Relaxed structures from a DFT study of these cases:
- tetrakis(dimethylamido)hafnium adsorbed on a full inhibitor layer of diethyl sulfide (bound by Et2S → C2H5S* + C2H5*; 2.5 per nm²) on bare Ru(0001)
- the reaction Hf(NMe2)4 → C8H23HfN4* + H* (by C-H scission; Hf(NMe2)4 = tetrakis(dimethylamido)hafnium) at a full inhibitor layer of diethyl sulfide (bound by Et2S → C2H5S* + C2H5*; 2.5 per nm²) on bare Ru(0001)
- the reaction Hf(NMe2)4 → Hf(NMe2)3* + NMe2* (Hf(NMe2)4 = tetrakis(dimethylamido)hafnium) at a full inhibitor layer of diethyl sulfide (bound by Et2S → C2H5S* + C2H5*; 2.5 per nm²) on bare Ru(0001)
- the reaction [C2H5S]* + Hf(NMe2)4 → NMe2* + [C2H5S]Hf(NMe2)3 (Hf(NMe2)4 = tetrakis(dimethylamido)hafnium) at a full inhibitor layer of diethyl sulfide (bound by Et2S → C2H5S* + C2H5*; 2.5 per nm²) on bare Ru(0001)
- tetrakis(dimethylamido)hafnium adsorbed on a full inhibitor layer of diethyl sulfide (bound by Et2S → C2H5S* + C2H5*; 2.5 per nm²), less one molecule per cell, on bare Ru(0001)
- the reaction Hf(NMe2)4 → Hf(NMe2)3* + NMe2* (Hf(NMe2)4 = tetrakis(dimethylamido)hafnium) at a full inhibitor layer of diethyl sulfide (bound by Et2S → C2H5S* + C2H5*; 2.5 per nm²), less one molecule per cell, on bare Ru(0001)
- the reaction Hf(NMe2)4 → C8H23HfN4* + H* (by C-H scission; Hf(NMe2)4 = tetrakis(dimethylamido)hafnium) at a full inhibitor layer of diethyl sulfide (bound by Et2S → C2H5S* + C2H5*; 2.5 per nm²), less one molecule per cell, on bare Ru(0001)
- the reaction [C2H5S]* + Hf(NMe2)4 → NMe2* + [C2H5S]Hf(NMe2)3 (Hf(NMe2)4 = tetrakis(dimethylamido)hafnium) at a full inhibitor layer of diethyl sulfide (bound by Et2S → C2H5S* + C2H5*; 2.5 per nm²), less one molecule per cell, on bare Ru(0001)

They can include metastable forms and reference structures, such as a clean host or a free molecule. Learned potentials proposed many of the starting structures, and made any amorphous part.

A slab (C12H30Ru100S3), relaxed in r2SCAN+rVV10 with the first 50 atoms held:
145
Lattice="13.485 0 0 -6.7425 11.6784 0 0 0 25" pbc="T T F"
Ru 0 1.557 6
Ru 2.697 1.557 6
Ru 5.394 1.557 6
Ru 8.091 1.557 6
Ru 10.788 1.557 6
Ru -1.349 3.893 6
Ru 1.348 3.893 6
Ru 4.045 3.893 6
Ru 6.742 3.893 6
Ru 9.439 3.893 6
Ru -2.697 6.229 6
Ru 0 6.229 6
Ru 2.697 6.229 6
Ru 5.394 6.229 6
Ru 8.091 6.229 6
Ru -4.046 8.564 6
Ru -1.349 8.564 6
Ru 1.348 8.564 6
Ru 4.045 8.564 6
Ru 6.742 8.564 6
Ru -5.394 10.9 6
Ru -2.697 10.9 6
Ru 0 10.9 6
Ru 2.697 10.9 6
Ru 5.394 10.9 6
Ru 1.348 0.779 8.126
Ru 4.045 0.779 8.126
Ru 6.742 0.779 8.126
Ru 9.439 0.779 8.126
Ru 12.136 0.779 8.126
Ru 0 3.114 8.126
Ru 2.697 3.114 8.126
Ru 5.394 3.114 8.126
Ru 8.091 3.114 8.126
Ru 10.788 3.114 8.126
Ru -1.349 5.45 8.126
Ru 1.348 5.45 8.126
Ru 4.045 5.45 8.126
Ru 6.742 5.45 8.126
Ru 9.439 5.45 8.126
Ru -2.697 7.786 8.126
Ru 0 7.786 8.126
Ru 2.697 7.786 8.126
Ru 5.394 7.786 8.126
Ru 8.091 7.786 8.126
Ru -4.046 10.121 8.126
Ru -1.349 10.121 8.126
Ru 1.348 10.121 8.126
Ru 4.045 10.121 8.126
Ru 6.742 10.121 8.126
Ru -0.002 1.56 10.231
Ru 2.698 1.556 10.243
Ru 4.047 3.909 10.229
Ru 2.697 6.233 10.246
Ru 5.391 6.234 10.241
Ru 8.092 6.227 10.236
Ru -4.04 8.564 10.234
Ru 4.047 8.564 10.23
Ru -2.702 10.911 10.249
Ru 2.692 10.897 10.224
Ru 5.381 10.903 10.244
Ru 8.108 1.545 10.266
Ru 10.779 1.545 10.257
Ru 5.386 1.556 10.255
Ru -1.347 3.9 10.272
Ru 1.343 3.898 10.259
Ru 6.749 3.89 10.262
Ru 9.439 3.897 10.254
Ru -2.693 6.227 10.257
Ru -0.004 6.23 10.253
Ru -1.342 8.557 10.271
Ru 1.348 8.562 10.263
Ru 6.741 8.552 10.263
Ru -5.375 10.907 10.258
Ru 0.016 10.902 10.256
Ru 12.142 0.748 12.316
Ru 1.402 0.765 12.328
Ru 6.72 0.777 12.319
Ru 2.73 3.147 12.302
Ru 8.081 3.145 12.294
Ru 10.755 3.122 12.317
Ru 0.009 3.163 12.342
Ru 5.395 3.16 12.296
Ru 4.045 5.392 12.331
Ru 9.431 5.428 12.291
Ru -1.33 5.461 12.315
Ru 1.313 5.469 12.297
Ru 6.782 5.477 12.285
Ru -2.65 7.742 12.347
Ru 8.066 7.75 12.332
Ru 0.019 7.771 12.313
Ru 5.416 7.765 12.348
Ru -1.3 10.107 12.29
Ru 1.341 10.138 12.288
Ru 6.744 10.119 12.263
Ru -4.049 10.152 12.339
Ru 4.04 10.159 12.319
Ru 4.12 0.733 12.353
Ru 9.455 0.833 12.387
Ru 2.658 7.767 12.351
S 0.026 1.554 13.99
C 4.052 4.05 14.038
S -4.073 8.541 13.991
S 4.012 8.628 14.015
C 5.244 0.536 14.207
H 6.352 0.838 14.223
C 9.853 1.945 14.217
H 10.634 2.789 14.226
H 3.199 3.291 14.185
H 4.985 3.398 14.195
H -1.271 10.007 14.458
H 8.033 3.174 14.562
H 10.41 1.157 14.741
H 4.811 1.364 14.783
C -1.596 10.921 15.004
C 8.692 2.444 15.073
C 4.003 4.926 15.294
H 3.097 5.533 15.291
H 4.857 5.605 15.308
H -2.629 10.745 15.305
H 8.057 1.613 15.383
H 6.863 8.318 15.482
H 7.465 9.972 15.611
H 2.997 9.936 15.703
C 0.098 1.657 15.83
C -4.497 8.456 15.787
C 3.845 9.25 15.754
H 2.244 1.822 15.921
H 1.395 3.375 15.877
H 4.755 9.828 15.926
H -0.954 10.942 15.895
H 9.052 2.965 15.969
C 7.577 8.958 16.006
H -0.808 2.192 16.125
H 9.11 7.405 16.056
H 0.038 0.626 16.186
H 4.019 4.324 16.212
C 1.361 2.359 16.276
H -3.747 9.05 16.312
H 2.748 7.57 16.539
H 4.496 7.467 16.789
C 3.644 8.148 16.767
H 7.336 8.967 17.074
H 1.4 2.413 17.367
H 3.528 8.579 17.765

A slab (C12H31NRu100S2), relaxed in r2SCAN+rVV10 with the first 50 atoms held:
146
Lattice="13.485 0 0 -6.7425 11.6784 0 0 0 27.5" pbc="T T F"
Ru 0 1.557 6
Ru 2.697 1.557 6
Ru 5.394 1.557 6
Ru 8.091 1.557 6
Ru 10.788 1.557 6
Ru -1.349 3.893 6
Ru 1.348 3.893 6
Ru 4.045 3.893 6
Ru 6.742 3.893 6
Ru 9.439 3.893 6
Ru -2.697 6.229 6
Ru 0 6.229 6
Ru 2.697 6.229 6
Ru 5.394 6.229 6
Ru 8.091 6.229 6
Ru -4.046 8.564 6
Ru -1.349 8.564 6
Ru 1.348 8.564 6
Ru 4.045 8.564 6
Ru 6.742 8.564 6
Ru -5.394 10.9 6
Ru -2.697 10.9 6
Ru 0 10.9 6
Ru 2.697 10.9 6
Ru 5.394 10.9 6
Ru 1.348 0.779 8.126
Ru 4.045 0.779 8.126
Ru 6.742 0.779 8.126
Ru 9.439 0.779 8.126
Ru 12.136 0.779 8.126
Ru 0 3.114 8.126
Ru 2.697 3.114 8.126
Ru 5.394 3.114 8.126
Ru 8.091 3.114 8.126
Ru 10.788 3.114 8.126
Ru -1.349 5.45 8.126
Ru 1.348 5.45 8.126
Ru 4.045 5.45 8.126
Ru 6.742 5.45 8.126
Ru 9.439 5.45 8.126
Ru -2.697 7.786 8.126
Ru 0 7.786 8.126
Ru 2.697 7.786 8.126
Ru 5.394 7.786 8.126
Ru 8.091 7.786 8.126
Ru -4.046 10.121 8.126
Ru -1.349 10.121 8.126
Ru 1.348 10.121 8.126
Ru 4.045 10.121 8.126
Ru 6.742 10.121 8.126
Ru 0.006 1.555 10.228
Ru 8.09 1.563 10.249
Ru 10.779 1.556 10.243
Ru 6.743 3.883 10.239
Ru 9.428 3.904 10.237
Ru 8.102 6.234 10.235
Ru -1.348 8.581 10.25
Ru 4.045 8.56 10.233
Ru -2.699 10.895 10.245
Ru 2.707 10.91 10.249
Ru 5.392 10.899 10.241
Ru 2.693 1.55 10.26
Ru 5.39 1.57 10.255
Ru -1.341 3.91 10.262
Ru 1.345 3.897 10.266
Ru 4.057 3.895 10.251
Ru -2.7 6.231 10.254
Ru 0 6.227 10.253
Ru 2.69 6.228 10.25
Ru 5.388 6.232 10.256
Ru -4.049 8.567 10.264
Ru 1.346 8.56 10.272
Ru 6.747 8.552 10.251
Ru -5.381 10.903 10.259
Ru -0.02 10.902 10.252
Ru 4.08 0.78 12.33
Ru 6.749 0.781 12.275
Ru 12.12 0.765 12.298
Ru 10.785 3.13 12.27
Ru 2.705 3.163 12.284
Ru -1.326 5.438 12.292
Ru 4.034 5.415 12.292
Ru 1.34 5.451 12.309
Ru 6.705 5.453 12.271
Ru 2.666 7.744 12.336
Ru -2.731 7.77 12.307
Ru -0.037 7.792 12.341
Ru 5.438 7.759 12.349
Ru 8.082 7.801 12.297
Ru -4.07 10.115 12.299
Ru 1.341 10.146 12.276
Ru 4.058 10.149 12.317
Ru 6.794 10.086 12.28
Ru 1.383 0.742 12.353
Ru 9.431 0.754 12.353
Ru 5.358 3.072 12.355
Ru 0 3.175 12.357
Ru 8.123 3.156 12.351
Ru 9.396 5.415 12.351
Ru -1.348 10.054 12.37
S -0.033 1.54 13.983
S 4.042 8.544 13.983
N 8.777 4.316 14.069
H 4.347 1.07 14.242
C 4.912 2.073 14.221
C -1.007 8.94 14.212
H -0.176 8.145 14.259
H 10.609 3.226 14.383
H 6.885 5.278 14.389
H -2.795 7.575 14.357
H 1.609 10.19 14.449
C 9.33 0.49 14.486
H 5.881 1.785 14.656
H 10.333 0.197 14.811
H 3.151 3.216 14.834
H -0.557 9.721 14.829
H 0.533 11.552 14.849
H 9.108 1.47 14.908
C 9.883 3.873 14.916
C 7.77 4.91 14.945
C -2.22 8.353 14.924
C 1.553 11.174 14.971
C 4.16 2.978 15.197
H -2.941 9.131 15.18
H 4.68 3.93 15.314
H 10.445 4.729 15.31
H 8.179 5.767 15.497
H 7.391 4.164 15.657
H 3.27 6.294 15.697
H 5.034 6.378 15.725
C -0.268 1.45 15.809
H 9.514 3.271 15.759
H -1.929 7.813 15.835
C 4.064 8.296 15.81
H 13.131 0.383 16.026
H 12.254 1.93 15.996
H 1.676 10.909 16.033
C 4.123 6.819 16.134
H 4.055 2.515 16.188
H 3.156 8.775 16.181
H 4.937 8.845 16.169
H 1.815 1.603 16.327
H 0.975 3.156 16.251
C 0.875 2.109 16.546
H 4.114 6.667 17.216
H 0.702 2.067 17.624

A molecule (C8H23HfN3S), relaxed in r2SCAN+rVV10:
36
C8H23HfN3S
C -2.54 2.408 -1.685
C -1.135 1.916 -1.98
S -1.099 0.122 -2.408
H -3.196 2.223 -2.535
H -2.536 3.481 -1.475
H -2.953 1.888 -0.821
H -0.694 2.45 -2.823
H -0.485 2.125 -1.116
Hf 0.06 -0.332 -0.31
C 2.785 0.122 0.806
N 1.869 0.578 -0.222
C 2.479 1.558 -1.093
H 2.315 -0.64 1.437
H 3.696 -0.321 0.375
H 3.098 0.946 1.463
H 1.791 1.852 -1.887
H 3.387 1.161 -1.571
H 2.772 2.463 -0.541
C -2.424 -0.205 1.324
N -1.061 0.286 1.253
C -0.738 1.165 2.355
H -2.656 -0.839 0.46
H -3.154 0.617 1.329
H -2.594 -0.802 2.232
H 0.295 1.507 2.279
H -1.389 2.052 2.368
H -0.86 0.66 3.324
C -0.303 -3.283 0.78
N 0.324 -2.325 -0.101
C 1.374 -2.927 -0.903
H -1.077 -2.803 1.381
H -0.77 -4.103 0.216
H 0.426 -3.735 1.468
H 1.847 -2.179 -1.55
H 2.163 -3.368 -0.275
H 0.982 -3.72 -1.553

A slab (C20H54HfN4Ru100S3), relaxed in r2SCAN+rVV10 with the first 50 atoms held:
182
Lattice="13.485 0 0 -6.7425 11.6784 0 0 0 27.5" pbc="T T F"
Ru 0 1.557 6
Ru 2.697 1.557 6
Ru 5.394 1.557 6
Ru 8.091 1.557 6
Ru 10.788 1.557 6
Ru -1.349 3.893 6
Ru 1.348 3.893 6
Ru 4.045 3.893 6
Ru 6.742 3.893 6
Ru 9.439 3.893 6
Ru -2.697 6.229 6
Ru 0 6.229 6
Ru 2.697 6.229 6
Ru 5.394 6.229 6
Ru 8.091 6.229 6
Ru -4.046 8.564 6
Ru -1.349 8.564 6
Ru 1.348 8.564 6
Ru 4.045 8.564 6
Ru 6.742 8.564 6
Ru -5.394 10.9 6
Ru -2.697 10.9 6
Ru 0 10.9 6
Ru 2.697 10.9 6
Ru 5.394 10.9 6
Ru 1.348 0.779 8.126
Ru 4.045 0.779 8.126
Ru 6.742 0.779 8.126
Ru 9.439 0.779 8.126
Ru 12.136 0.779 8.126
Ru 0 3.114 8.126
Ru 2.697 3.114 8.126
Ru 5.394 3.114 8.126
Ru 8.091 3.114 8.126
Ru 10.788 3.114 8.126
Ru -1.349 5.45 8.126
Ru 1.348 5.45 8.126
Ru 4.045 5.45 8.126
Ru 6.742 5.45 8.126
Ru 9.439 5.45 8.126
Ru -2.697 7.786 8.126
Ru 0 7.786 8.126
Ru 2.697 7.786 8.126
Ru 5.394 7.786 8.126
Ru 8.091 7.786 8.126
Ru -4.046 10.121 8.126
Ru -1.349 10.121 8.126
Ru 1.348 10.121 8.126
Ru 4.045 10.121 8.126
Ru 6.742 10.121 8.126
Ru 0.002 1.549 10.227
Ru 2.691 1.542 10.238
Ru 8.102 1.557 10.229
Ru 10.78 1.573 10.232
Ru 1.34 3.891 10.23
Ru 4.043 3.891 10.214
Ru 6.748 3.88 10.242
Ru -0.013 6.232 10.238
Ru 2.718 6.237 10.234
Ru 8.085 6.223 10.249
Ru -4.041 8.56 10.23
Ru 4.047 8.568 10.228
Ru -2.699 10.891 10.242
Ru 2.698 10.922 10.245
Ru 5.381 10.909 10.237
Ru 5.404 1.556 10.255
Ru -1.342 3.906 10.279
Ru 9.438 3.886 10.254
Ru -2.686 6.223 10.301
Ru 5.383 6.204 10.261
Ru 6.736 8.541 10.264
Ru -1.351 8.556 10.263
Ru 1.343 8.567 10.283
Ru -5.381 10.893 10.253
Ru 0.011 10.912 10.259
Ru 1.337 5.476 12.249
Ru 1.375 0.753 12.308
Ru 4.064 0.761 12.293
Ru 6.646 0.802 12.334
Ru 9.407 0.752 12.341
Ru 12.102 0.758 12.3
Ru 0.023 3.121 12.334
Ru 2.689 3.117 12.289
Ru 10.758 3.121 12.293
Ru 5.394 3.16 12.274
Ru 6.737 5.446 12.287
Ru 9.433 5.408 12.301
Ru -2.672 7.778 12.345
Ru 0 7.781 12.305
Ru 2.661 7.772 12.314
Ru 5.35 7.78 12.345
Ru -4.05 10.144 12.329
Ru -1.304 10.105 12.284
Ru 1.362 10.132 12.308
Ru 4.061 10.112 12.305
Ru 6.732 10.123 12.256
Ru 8.078 3.141 12.36
Ru 8.077 7.77 12.366
Ru -1.289 5.438 12.465
Ru 3.966 5.426 12.484
H 6.73 7.024 13.36
S 0.004 1.433 13.99
C 3.854 3.885 14.034
S -4.068 8.59 14.035
C 5.447 0.641 14.191
H 4.318 0.869 14.201
H 3.019 3.085 14.153
S 4.256 8.754 14.187
C 8.887 0.12 14.315
H 1.796 10.732 14.357
H 4.766 3.432 14.475
C 8.123 3.382 14.503
H 9.186 5.306 14.533
H 8.029 0.712 14.639
H 10.852 3.832 14.579
N 3.485 5.127 14.59
H -1.498 10.151 14.575
H 5.832 1.517 14.726
N -1.069 5.29 14.731
H 8.919 2.717 14.844
H 0.56 8.529 14.75
H 7.187 2.985 14.913
Hf 1.192 5.426 14.944
H 7.482 5.425 14.928
C 8.354 4.778 15.047
H -1.287 7.378 14.978
H 6.162 9.924 15.043
C -1.131 11.077 15.055
H 4.135 11.364 15.078
H -1.104 3.232 15.222
C -1.765 4.092 15.216
H 5.459 5.592 15.199
H -2.763 6.462 15.207
C 10.003 0.277 15.343
H 6.261 8.182 15.337
H -0.087 10.915 15.315
H 10.327 1.32 15.403
C -1.687 6.449 15.381
C 5.619 9.056 15.43
H -5.412 10.913 15.36
C 4.431 5.649 15.573
H 2.296 0.638 15.761
C 0.169 1.001 15.786
H 4.185 6.689 15.774
C -4.433 8.364 15.844
C 0.916 8.445 15.785
H 1.737 9.17 15.897
C 1.371 0.112 16.006
H 8.954 7.285 15.978
H 8.072 8.816 15.989
H -1.698 11.165 15.989
H 12.714 0.521 16.061
H 8.635 4.773 16.112
N 1.363 7.107 16.087
H 3.221 2.96 16.245
H -2.158 4.245 16.23
H 0.259 1.955 16.303
H 2.919 11.656 16.346
N 1.437 4.063 16.492
H 4.36 5.08 16.507
H -1.517 6.431 16.47
H 0.1 8.756 16.458
H -2.398 8.613 16.558
H -3.391 10.064 16.655
C -3.402 8.981 16.761
C 5.147 9.256 16.854
H 4.405 10.049 16.933
C 2.496 3.228 17.013
H -5.327 11.469 17.052
H -0.275 5.033 17.279
H 4.713 8.341 17.257
H 2.104 2.294 17.439
C 1.877 7.087 17.446
C 0.447 4.257 17.543
H 5.998 9.524 17.49
H 2.632 7.874 17.579
H 2.34 6.131 17.687
H -0.122 3.339 17.76
H 3.037 3.732 17.832
H -3.648 8.744 17.8
H 1.082 7.285 18.182
H 0.924 4.567 18.484

A slab (C20H54HfN4Ru100S3), relaxed in r2SCAN+rVV10 with the first 50 atoms held:
182
Lattice="13.485 0 0 -6.7425 11.6784 0 0 0 27.5" pbc="T T F"
Ru 0 1.557 6
Ru 2.697 1.557 6
Ru 5.394 1.557 6
Ru 8.091 1.557 6
Ru 10.788 1.557 6
Ru -1.349 3.893 6
Ru 1.348 3.893 6
Ru 4.045 3.893 6
Ru 6.742 3.893 6
Ru 9.439 3.893 6
Ru -2.697 6.229 6
Ru 0 6.229 6
Ru 2.697 6.229 6
Ru 5.394 6.229 6
Ru 8.091 6.229 6
Ru -4.046 8.564 6
Ru -1.349 8.564 6
Ru 1.348 8.564 6
Ru 4.045 8.564 6
Ru 6.742 8.564 6
Ru -5.394 10.9 6
Ru -2.697 10.9 6
Ru 0 10.9 6
Ru 2.697 10.9 6
Ru 5.394 10.9 6
Ru 1.348 0.779 8.126
Ru 4.045 0.779 8.126
Ru 6.742 0.779 8.126
Ru 9.439 0.779 8.126
Ru 12.136 0.779 8.126
Ru 0 3.114 8.126
Ru 2.697 3.114 8.126
Ru 5.394 3.114 8.126
Ru 8.091 3.114 8.126
Ru 10.788 3.114 8.126
Ru -1.349 5.45 8.126
Ru 1.348 5.45 8.126
Ru 4.045 5.45 8.126
Ru 6.742 5.45 8.126
Ru 9.439 5.45 8.126
Ru -2.697 7.786 8.126
Ru 0 7.786 8.126
Ru 2.697 7.786 8.126
Ru 5.394 7.786 8.126
Ru 8.091 7.786 8.126
Ru -4.046 10.121 8.126
Ru -1.349 10.121 8.126
Ru 1.348 10.121 8.126
Ru 4.045 10.121 8.126
Ru 6.742 10.121 8.126
Ru 0.003 1.55 10.233
Ru 2.692 1.539 10.241
Ru 8.108 1.544 10.245
Ru 10.782 1.563 10.243
Ru 1.339 3.895 10.223
Ru 4.047 3.896 10.206
Ru 6.74 3.903 10.24
Ru 9.456 3.891 10.247
Ru -0.008 6.227 10.233
Ru 2.716 6.232 10.24
Ru -4.044 8.56 10.235
Ru 4.051 8.566 10.236
Ru -2.702 10.895 10.24
Ru 0.013 10.914 10.25
Ru 2.693 10.925 10.238
Ru 5.378 10.909 10.24
Ru 5.406 1.55 10.251
Ru -1.345 3.907 10.275
Ru -2.678 6.223 10.292
Ru 5.384 6.216 10.276
Ru 8.078 6.226 10.261
Ru 6.732 8.535 10.268
Ru -1.352 8.556 10.254
Ru 1.345 8.564 10.267
Ru -5.384 10.897 10.252
Ru 5.368 3.144 12.248
Ru 1.381 0.761 12.309
Ru 4.074 0.763 12.3
Ru 6.658 0.787 12.332
Ru 12.106 0.762 12.309
Ru 0.021 3.129 12.329
Ru 2.694 3.123 12.278
Ru 8.091 3.128 12.297
Ru 10.762 3.13 12.288
Ru 9.476 5.411 12.289
Ru 1.338 5.475 12.256
Ru -2.668 7.783 12.338
Ru 0.008 7.795 12.294
Ru 2.649 7.775 12.295
Ru -4.05 10.147 12.327
Ru -1.298 10.104 12.274
Ru 1.34 10.102 12.279
Ru 4.043 10.104 12.306
Ru 6.732 10.121 12.258
Ru 9.411 0.77 12.379
Ru 6.813 5.355 12.392
Ru 5.344 7.813 12.367
Ru 8.084 7.78 12.362
Ru -1.283 5.447 12.482
Ru 3.961 5.432 12.479
H 6.721 6.974 13.336
S 0.031 1.486 13.99
S -4.056 8.602 14.029
C 3.819 3.94 14.054
C 5.514 0.741 14.208
H 4.378 0.908 14.225
H 2.953 3.183 14.175
H 7.997 3.306 14.19
C 7.419 4.305 14.233
S 4.414 8.914 14.259
C 9.053 0.535 14.496
H 4.7 3.454 14.503
N 3.498 5.206 14.586
H 8.073 0.959 14.723
H 5.87 1.653 14.706
H 9.12 5.6 14.68
H -1.407 10.288 14.677
H 2.246 11.136 14.69
H 6.513 3.979 14.75
N -0.983 5.417 14.755
H 0.606 8.717 14.753
H 6.655 9.613 14.796
H 10.764 4.22 14.894
H -1.205 3.337 15.03
Hf 1.262 5.603 14.97
H -1.18 7.52 14.95
H 5.467 5.796 15.112
C -0.975 11.212 15.095
H 11.084 0.816 15.197
C 8.232 5.179 15.174
H -2.658 6.614 15.202
H 0.092 11.044 15.228
H 10.082 2.244 15.344
C -1.702 4.263 15.298
C 5.697 9.72 15.322
H 5.437 10.776 15.343
C 10.077 1.155 15.431
C -1.582 6.601 15.378
C 4.467 5.745 15.545
H 7.63 6.031 15.497
H -5.442 11.088 15.593
H 2.403 0.77 15.677
C 0.323 1.321 15.813
H 4.161 6.754 15.808
C 1.012 8.646 15.768
H 1.832 9.376 15.833
C -4.324 8.492 15.864
H 8.151 8.865 16.018
C 1.469 0.372 16.078
H 0.533 2.339 16.141
H 8.582 4.635 16.062
N 1.482 7.313 16.061
H 9.17 7.429 16.098
H -1.42 11.338 16.091
H 12.868 0.983 16.251
H 3.281 3.131 16.304
H -1.788 4.32 16.393
H -3.321 10.318 16.416
H 9.86 0.906 16.481
H 4.49 5.128 16.45
H -1.414 6.609 16.468
H -2.296 8.888 16.511
H 0.229 8.958 16.479
N 1.536 4.294 16.564
H 5.993 8.066 16.697
C 5.732 9.127 16.715
C -3.307 9.261 16.673
C 2.586 3.445 17.081
H 1.588 0.212 17.154
H 4.757 9.228 17.196
H 6.465 9.65 17.337
H -0.132 5.316 17.378
C 2.091 7.324 17.38
H 2.898 8.069 17.42
H 2.177 2.537 17.547
C 0.579 4.527 17.636
H 2.516 6.355 17.636
H -3.54 9.163 17.737
H 0.001 3.622 17.88
H 3.162 3.957 17.871
H 1.361 7.602 18.156
H 1.089 4.845 18.558
